Relaxed structures: P63/mmc CrSb(10-11) on P42/mmc PtS(100)

3 cells of CrSb(10-11) on 4 of PtS(100), with [11-2-3] along [010]; the film is strained by +3.5% and +0.1% in the plane and −2.0% along its normal. The learned potential PET-MAD placed the film on the substrate, for up to three pairs of terminations. DFT then relaxed up to 6 Å on each side of the interface, with the rest of the substrate held and the rest of the film rigid, and the same atoms of each slab alone.

The interface (24 Cr, 56 Pt, 56 S and 24 Sb atoms), relaxed in r2SCAN+rVV10:
160
Lattice="-6.9529 0 0 -3.4764 -12.2425 0 0 0 48" pbc="T T F"
Pt -7.009 -3.064 6.592
Pt -3.532 -3.064 6.592
S -6.959 -10.716 8.001
S -3.483 -10.716 8.001
S -6.96 -7.66 7.995
S -3.483 -7.66 7.995
Pt -8.697 -12.236 8.159
Pt -5.221 -12.236 8.159
Pt -5.22 -6.138 8.154
Pt -1.744 -6.138 8.154
S -6.959 -4.651 8.156
S -3.483 -4.651 8.156
S -6.958 -1.48 8.155
S -3.482 -1.48 8.155
Pt -6.956 -9.185 9.725
Pt -3.479 -9.185 9.725
Pt -6.953 -3.063 9.825
Pt -3.477 -3.063 9.825
Pt -8.689 -12.232 11.523
Pt -5.213 -12.232 11.523
S -6.952 -10.702 11.491
S -3.475 -10.702 11.491
S -6.95 -7.664 11.489
S -3.474 -7.664 11.489
Pt -8.689 -6.134 11.523
Pt -5.213 -6.134 11.523
S -6.952 -4.609 11.541
S -3.475 -4.609 11.541
S -6.95 -1.515 11.539
S -3.474 -1.515 11.539
Pt -6.953 -9.182 13.239
Pt -3.476 -9.182 13.239
Pt -6.953 -3.061 13.239
Pt -3.476 -3.061 13.239
S -6.953 -10.712 14.977
S -3.476 -10.712 14.977
S -6.953 -7.652 14.977
S -3.476 -7.652 14.977
Pt -5.215 -6.121 14.977
Pt -1.738 -6.121 14.977
S -6.953 -4.591 14.977
S -3.476 -4.591 14.977
S -6.953 -1.53 14.977
S -3.476 -1.53 14.977
Pt -5.215 0 14.977
Pt -1.738 0 14.977
Pt -6.953 -9.182 16.715
Pt -3.476 -9.182 16.715
Pt -6.953 -3.061 16.715
Pt -3.476 -3.061 16.715
S -6.953 -10.712 18.454
S -3.476 -10.712 18.454
S -6.953 -7.652 18.454
S -3.476 -7.652 18.454
Pt -5.215 -6.121 18.454
Pt -1.738 -6.121 18.454
S -6.953 -4.591 18.454
S -3.476 -4.591 18.454
S -6.953 -1.53 18.454
S -3.476 -1.53 18.454
Pt -5.215 0 18.454
Pt -1.738 0 18.454
Pt -6.953 -9.182 20.192
Pt -3.476 -9.182 20.192
Pt -6.953 -3.061 20.192
Pt -3.476 -3.061 20.192
S -6.953 -10.712 21.93
S -3.476 -10.712 21.93
S -6.953 -7.652 21.93
S -3.476 -7.652 21.93
Pt -5.215 -6.121 21.93
Pt -1.738 -6.121 21.93
S -6.953 -4.591 21.93
S -3.476 -4.591 21.93
S -6.953 -1.53 21.93
S -3.476 -1.53 21.93
Pt -5.215 0 21.93
Pt -1.738 0 21.93
Pt -6.953 -9.182 23.668
Pt -3.476 -9.182 23.668
Pt -6.953 -3.061 23.668
Pt -3.476 -3.061 23.668
S -6.948 -10.73 25.37
S -3.473 -10.715 25.392
S -6.95 -7.646 25.392
S -3.467 -7.646 25.405
Pt -8.686 -6.121 25.392
Pt -5.206 -6.12 25.404
S -6.949 -4.599 25.393
S -3.467 -4.586 25.422
S -6.944 -1.542 25.408
S -3.476 -1.549 25.428
Pt -5.21 -0.007 25.402
Pt -1.735 -0.015 25.411
Pt -6.935 -9.212 27.1
Pt -6.939 -3.086 27.144
Pt -3.451 -9.18 27.152
Pt -3.445 -3.078 27.205
Pt -1.722 -0.066 28.644
S -6.94 -10.808 28.719
S -3.438 -10.805 28.714
Pt -5.159 -6.118 28.673
Pt -5.174 -0.064 28.672
S -6.935 -7.681 28.834
Pt -8.655 -6.13 28.771
S -6.909 -1.558 28.83
S -3.425 -7.642 28.85
S -6.914 -4.598 28.872
S -3.425 -4.605 28.923
S -3.446 -1.573 28.933
Pt -7.034 -9.421 30.607
Cr -6.839 -2.98 30.724
Cr -4.443 -10.89 30.819
Pt -3.49 -8.347 31.136
Cr -5.702 -6.938 31.066
Sb -4.543 -2.012 32.145
Sb -9.021 -10.274 32.21
Sb -3.245 -5.981 32.305
Cr -6.668 -11.688 32.366
Cr -2.132 -3.428 32.383
Cr -7.915 -7.619 32.474
Sb -0.863 -0.945 32.483
Sb -6.811 -4.995 32.625
Sb -5.542 -9.133 32.779
Cr -3.148 -8.27 33.945
Cr -4.443 -4.169 33.912
Cr -5.545 -0.159 33.912
Sb -6.686 -11.592 35.206
Sb -2.08 -3.417 35.217
Sb -7.808 -7.487 35.254
Cr -0.885 -0.852 35.338
Cr -5.502 -9.007 35.449
Cr -6.683 -4.901 35.383
Sb -3.176 -10.517 35.641
Sb -4.34 -6.408 35.638
Sb -5.503 -2.324 35.641
Cr -7.787 -9.704 36.938
Cr -1.993 -5.624 36.938
Cr -3.152 -1.543 36.938
Sb -5.396 -8.939 38.168
Sb -6.555 -4.858 38.168
Sb -0.761 -0.777 38.168
Cr -3.064 -10.418 38.414
Cr -4.223 -6.338 38.414
Cr -5.382 -2.257 38.414
Sb -7.685 -11.898 38.66
Sb -8.844 -7.817 38.66
Sb -3.05 -3.736 38.66
Cr -5.294 -11.132 39.891
Cr -6.453 -7.051 39.891
Cr -7.612 -2.971 39.891
Sb -9.856 -10.367 41.121
Sb -4.062 -6.286 41.121
Sb -5.221 -2.205 41.121
Cr -7.524 -11.846 41.367
Cr -8.683 -7.765 41.367
Cr -2.889 -3.684 41.367
Sb -6.35 -9.245 41.614
Sb -7.509 -5.164 41.614
Sb -1.715 -1.083 41.614

The strained slab of P63/mmc CrSb(10-11) alone (24 Cr and 24 Sb atoms), relaxed in r2SCAN+rVV10:
48
Lattice="-6.9529 0 0 -3.4764 -12.2425 0 0 0 24" pbc="T T F"
Cr -3.99 -11.108 6.804
Cr -5.149 -7.028 6.804
Cr -6.308 -2.947 6.804
Sb -8.623 -10.246 7.804
Sb -2.829 -6.166 7.804
Sb -3.988 -2.085 7.804
Cr -6.372 -11.798 8.148
Cr -7.531 -7.717 8.148
Cr -1.737 -3.636 8.148
Sb -5.246 -9.258 8.281
Sb -6.405 -5.178 8.281
Sb -0.611 -1.097 8.281
Cr -2.869 -8.409 9.553
Cr -4.028 -4.328 9.553
Cr -5.187 -0.247 9.553
Sb -6.358 -11.716 10.939
Sb -7.516 -7.636 10.939
Sb -1.722 -3.555 10.939
Cr -5.176 -9.138 11.061
Cr -6.335 -5.057 11.061
Cr -0.541 -0.976 11.061
Sb -9.787 -10.632 11.302
Sb -3.992 -6.551 11.302
Sb -5.151 -2.471 11.302
Cr -7.447 -9.837 12.615
Cr -1.653 -5.756 12.615
Cr -2.812 -1.675 12.615
Sb -5.056 -9.072 13.846
Sb -6.215 -4.991 13.846
Sb -0.421 -0.91 13.846
Cr -9.677 -10.551 14.092
Cr -3.883 -6.47 14.092
Cr -5.042 -2.389 14.092
Sb -7.345 -12.03 14.338
Sb -8.504 -7.949 14.338
Sb -2.71 -3.869 14.338
Cr -4.954 -11.265 15.568
Cr -6.113 -7.184 15.568
Cr -7.272 -3.103 15.568
Sb -9.516 -10.5 16.799
Sb -3.722 -6.419 16.799
Sb -4.881 -2.338 16.799
Cr -7.184 -11.979 17.045
Cr -8.343 -7.898 17.045
Cr -2.549 -3.817 17.045
Sb -6.011 -9.377 17.291
Sb -7.169 -5.296 17.291
Sb -1.375 -1.216 17.291

The interface (24 Cr, 56 Pt, 56 S and 24 Sb atoms), relaxed in r2SCAN+rVV10:
160
Lattice="-6.9529 0 0 -3.4764 -12.2425 0 0 0 50.4" pbc="T T F"
S -6.982 -1.542 7.535
S -3.506 -1.542 7.535
S -6.982 -10.734 7.556
S -3.506 -10.734 7.556
Pt -5.245 -0.016 7.637
Pt -1.768 -0.016 7.637
Pt -6.969 -9.28 9.274
Pt -3.493 -9.28 9.274
Pt -6.971 -2.977 9.27
Pt -3.494 -2.977 9.27
S -6.954 -7.645 10.942
S -3.478 -7.645 10.942
S -6.954 -4.604 10.947
S -3.478 -4.604 10.947
Pt -5.221 -0.005 10.944
Pt -1.745 -0.005 10.944
S -6.96 -10.73 10.987
S -3.484 -10.73 10.987
Pt -5.216 -6.123 10.984
Pt -1.74 -6.123 10.984
S -6.96 -1.524 10.981
S -3.483 -1.524 10.981
Pt -6.957 -9.179 12.691
Pt -3.481 -9.179 12.691
Pt -6.956 -3.067 12.691
Pt -3.479 -3.067 12.691
S -6.953 -10.712 14.421
S -3.476 -10.712 14.421
S -6.953 -7.652 14.421
S -3.476 -7.652 14.421
Pt -5.215 -6.121 14.421
Pt -1.738 -6.121 14.421
S -6.953 -4.591 14.421
S -3.476 -4.591 14.421
S -6.953 -1.53 14.421
S -3.476 -1.53 14.421
Pt -5.215 0 14.421
Pt -1.738 0 14.421
Pt -6.953 -9.182 16.16
Pt -3.476 -9.182 16.16
Pt -6.953 -3.061 16.16
Pt -3.476 -3.061 16.16
S -6.953 -10.712 17.898
S -3.476 -10.712 17.898
S -6.953 -7.652 17.898
S -3.476 -7.652 17.898
Pt -5.215 -6.121 17.898
Pt -1.738 -6.121 17.898
S -6.953 -4.591 17.898
S -3.476 -4.591 17.898
S -6.953 -1.53 17.898
S -3.476 -1.53 17.898
Pt -5.215 0 17.898
Pt -1.738 0 17.898
Pt -6.953 -9.182 19.636
Pt -3.476 -9.182 19.636
Pt -6.953 -3.061 19.636
Pt -3.476 -3.061 19.636
S -6.953 -10.712 21.374
S -3.476 -10.712 21.374
S -6.953 -7.652 21.374
S -3.476 -7.652 21.374
Pt -5.215 -6.121 21.374
Pt -1.738 -6.121 21.374
S -6.953 -4.591 21.374
S -3.476 -4.591 21.374
S -6.953 -1.53 21.374
S -3.476 -1.53 21.374
Pt -5.215 0 21.374
Pt -1.738 0 21.374
Pt -6.953 -9.182 23.112
Pt -3.476 -9.182 23.112
Pt -6.953 -3.061 23.112
Pt -3.476 -3.061 23.112
S -6.953 -10.712 24.851
S -3.476 -10.712 24.851
S -6.953 -7.652 24.851
S -3.476 -7.652 24.851
Pt -5.215 -6.121 24.851
Pt -1.738 -6.121 24.851
S -6.953 -4.591 24.851
S -3.476 -4.591 24.851
S -6.953 -1.53 24.851
S -3.476 -1.53 24.851
Pt -5.215 0 24.851
Pt -1.738 0 24.851
Pt -6.962 -9.18 26.57
Pt -3.462 -9.168 26.625
Pt -7 -3.078 26.622
Pt -3.437 -3.051 26.572
Pt -5.229 -6.113 28.117
S -3.519 -7.603 28.25
S -3.495 -4.591 28.245
Pt -5.23 0.001 28.155
S -3.498 -10.765 28.282
S -6.948 -10.722 28.274
S -6.926 -7.641 28.261
Pt -1.743 -6.124 28.321
S -6.968 -1.516 28.315
S -3.5 -1.518 28.292
Pt -1.748 -0.015 28.273
S -6.953 -4.595 28.352
Pt -3.992 -3.084 29.909
Pt -6.941 -9.175 29.974
Pt -9.332 -10.507 30.377
Pt -6.173 -1.335 30.713
S -3.205 -8.465 30.874
Pt -2.11 -6.442 31.093
S -4.367 -4.815 31.32
Pt -6.723 -5.275 31.355
S -7.541 -3.111 31.455
S -6.492 -7.604 31.577
Cr -4.354 -7.236 32.346
Cr -10.051 -11.651 32.434
Cr -5.324 -3.135 32.508
Sb -7.72 -10.53 33.402
Sb -1.889 -6.341 33.685
Sb -3.085 -2.295 33.663
Cr -7.695 -3.741 33.812
Cr -5.387 -12.017 33.877
Cr -6.589 -7.944 33.883
Sb -4.201 -9.487 33.993
Sb -5.402 -5.359 34.242
Sb -6.532 -1.317 34.242
Cr -8.824 -8.675 35.278
Cr -3.013 -4.504 35.391
Cr -4.169 -0.427 35.38
Sb -6.462 -7.842 36.645
Sb -7.59 -3.737 36.644
Sb -5.301 -11.909 36.688
Cr -4.135 -9.341 36.824
Cr -5.279 -5.256 36.925
Cr -6.439 -1.159 36.918
Sb -8.744 -10.819 37.083
Sb -2.945 -6.772 37.08
Sb -4.105 -2.654 37.105
Cr -6.403 -10.035 38.401
Cr -7.562 -5.954 38.401
Cr -1.768 -1.873 38.401
Sb -4.013 -9.27 39.631
Sb -5.171 -5.189 39.631
Sb -6.33 -1.108 39.631
Cr -8.633 -10.749 39.877
Cr -2.839 -6.668 39.877
Cr -3.998 -2.587 39.877
Sb -6.301 -12.228 40.123
Sb -7.46 -8.147 40.123
Sb -1.666 -4.066 40.123
Cr -3.91 -11.463 41.354
Cr -5.069 -7.382 41.354
Cr -6.228 -3.301 41.354
Sb -8.472 -10.697 42.584
Sb -2.678 -6.617 42.584
Sb -3.837 -2.536 42.584
Cr -6.14 -12.177 42.831
Cr -7.299 -8.096 42.831
Cr -1.505 -4.015 42.831
Sb -4.966 -9.575 43.077
Sb -6.125 -5.494 43.077
Sb -7.284 -1.413 43.077
